Relaxed surfaces of LaCaO2 (R-3m)

Miller indices refer to the conventional cell with roughly a = 3.5 Å, c = 17.2 Å. A slab's termination, or an adsorbate's site, needn't be the most stable one. Unless it was free, the lattice is the bulk crystal's, which may come from another functional.

A (10-14) slab (6 Ca, 6 La and 12 O atoms), relaxed in r2SCAN:
24
Lattice="3.4692 0 0 0 7.1476 0 0 0 28.2305" pbc="T T F"
La 1.735 2.046 7.906
O 0 3.891 7.929
Ca 1.735 5.639 7.934
O 0 0.274 7.996
O 1.735 5.722 10.231
O 1.735 1.887 10.287
Ca 0 0.19 10.409
La 0 3.849 10.473
O 0 0.255 12.788
Ca 1.735 1.909 12.879
La 1.735 5.451 12.864
O 0 3.554 12.998
O 1.735 1.91 15.233
La 0 0.013 15.367
Ca 0 3.555 15.351
O 1.735 5.209 15.442
La 1.735 1.615 17.757
Ca 1.735 5.274 17.822
O 0 3.577 17.944
O 0 6.889 17.999
O 1.735 5.19 20.235
O 1.735 1.573 20.301
La 0 3.418 20.325
Ca 0 6.973 20.296

A (10-17) slab (14 Ca, 14 La and 28 O atoms), relaxed in r2SCAN:
56
Lattice="3.4692 0 0 0 18.3504 0 0 0 29.2083" pbc="T T F"
Ca 0 5.474 7.874
O 1.735 3.951 8.411
La 1.735 11.088 8.566
O 0 12.561 8.57
La 0 2.17 8.855
O 1.735 0.511 9.42
O 0 9.679 9.484
Ca 1.735 7.982 9.845
Ca 0 17.215 9.82
O 0 6.375 10.027
O 1.735 15.569 10.304
La 0 13.771 10.54
La 1.735 4.668 10.847
O 1.735 12.035 11.082
O 0 2.722 11.174
Ca 0 10.32 11.707
Ca 1.735 1.121 11.753
O 0 17.862 11.998
O 1.735 8.741 12.075
La 0 6.855 12.702
La 1.735 16.149 12.769
O 0 14.243 13.047
O 1.735 5.051 13.389
Ca 1.735 12.621 13.581
Ca 0 3.453 13.656
O 0 11.022 13.942
O 1.735 1.871 13.958
La 0 0 14.604
La 1.735 9.175 14.604
O 0 7.329 15.267
O 1.735 16.479 15.251
Ca 1.735 5.729 15.628
Ca 0 14.897 15.553
O 1.735 13.3 15.82
O 0 4.107 16.161
La 1.735 2.202 16.439
La 0 11.495 16.506
O 1.735 9.61 17.133
O 0 0.488 17.21
Ca 0 8.031 17.502
Ca 1.735 17.229 17.455
O 0 15.629 18.034
O 1.735 6.315 18.127
La 1.735 13.682 18.361
La 0 4.579 18.668
O 1.735 2.781 18.904
O 0 11.975 19.182
Ca 0 1.135 19.389
Ca 1.735 10.368 19.363
O 0 8.672 19.724
O 1.735 17.839 19.788
La 0 16.181 20.353
O 0 5.789 20.638
La 1.735 7.263 20.643
O 1.735 14.399 20.797
Ca 0 12.876 21.334

A (1 0 -1 10) slab (7 Ca, 7 La and 14 O atoms), relaxed in r2SCAN:
28
Lattice="3.4692 0 0 0 11.6333 0 0 0 26.5709" pbc="T T F"
O 0 6.234 8.369
La 1.735 4.778 8.545
Ca 0 10.869 8.74
O 1.735 9.479 9.495
O 0 3.564 9.697
La 0 7.722 10.146
Ca 1.735 1.945 10.301
O 0 0.389 10.733
O 1.735 6.101 11.006
Ca 0 4.538 11.789
La 1.735 10.444 11.82
O 1.735 3.025 12.351
O 0 8.595 12.561
La 0 1.288 13.285
Ca 1.735 7.105 13.285
O 0 5.614 14.01
O 1.735 11.184 14.219
La 1.735 3.765 14.751
Ca 0 9.671 14.782
O 1.735 8.108 15.565
O 0 2.187 15.838
Ca 1.735 0.631 16.27
La 0 6.487 16.424
O 0 10.645 16.873
O 1.735 4.731 17.076
Ca 0 3.34 17.831
La 1.735 9.431 18.026
O 0 7.975 18.202
